Relaxed surfaces of Li2NaAg2 (P4/mmm)

Miller indices refer to the conventional cell with roughly a = 4.2 Å, c = 6.1 Å. A slab's termination, or an adsorbate's site, needn't be the most stable one. Unless it was free, the lattice is the bulk crystal's, which may come from another functional.

A (001) slab (12 Ag, 12 Li and 6 Na atoms), relaxed in r2SCAN with the first 14 atoms held:
30
Lattice="4.401 0 0 0 8.8021 0 0 0 30.1481" pbc="T T F"
Ag 2.201 2.201 11.631
Ag 2.201 6.602 11.631
Na 0 0 12.964
Na 0 4.401 12.964
Ag 2.201 2.201 14.297
Ag 2.201 6.602 14.297
Li 2.201 0 15.741
Li 0 2.201 15.741
Li 2.201 4.401 15.741
Li 0 6.602 15.741
Ag 2.201 2.201 17.184
Ag 2.201 6.602 17.184
Na 0 0 18.518
Na 0 4.401 18.518
Na 0 0 7.605
Na 0 4.401 7.595
Ag 2.201 2.203 8.675
Ag 2.201 6.599 8.676
Li 2.201 0 10.141
Li 0 2.203 10.146
Li 2.201 4.401 10.145
Li 0 6.599 10.146
Ag 2.201 2.793 19.876
Ag 2.201 6.018 19.877
Li 2.201 0.006 20.269
Li 0 2.203 21.237
Li 0 6.608 21.236
Li 2.201 4.405 22.103
Ag 2.201 1.403 22.406
Ag 2.201 7.409 22.405
